Relaxed crystal structures

AgTcO4 (I41/amd), relaxed in r2SCAN:
{"group": "I4_1/amd", "origin": 2, "cell": {"a": 7.16, "c": 7.206}, "sites": [["Ag", "4a", 0, 0.75, 0.125], ["Tc", "4b", 0, 0.25, 0.375], ["O", "16h", 0, 0.0549, 0.236]]}

PbCrO4 (I41/amd), relaxed in r2SCAN:
{"group": "I4_1/amd", "origin": 2, "cell": {"a": 7.561, "c": 6.558}, "sites": [["Pb", "4a", 0, 0.75, 0.125], ["Cr", "4b", 0, 0.25, 0.375], ["O", "16h", 0, 0.0774, 0.2221]]}

PbMoO4 (I41/amd), relaxed in r2SCAN0:
{"group": "I4_1/amd", "origin": 2, "cell": {"a": 7.692, "c": 6.877}, "sites": [["Pb", "4a", 0, 0.75, 0.125], ["Mo", "4b", 0, 0.25, 0.375], ["O", "16h", 0, 0.0705, 0.2183]]}

VSbO4 (I41/amd), relaxed in r2SCAN:
{"group": "I4_1/amd", "origin": 2, "cell": {"a": 7.129, "c": 6.374}, "sites": [["Sb", "4a", 0, 0.75, 0.125], ["V", "4b", 0, 0.25, 0.375], ["O", "16h", 0, 0.0656, 0.2019]]}
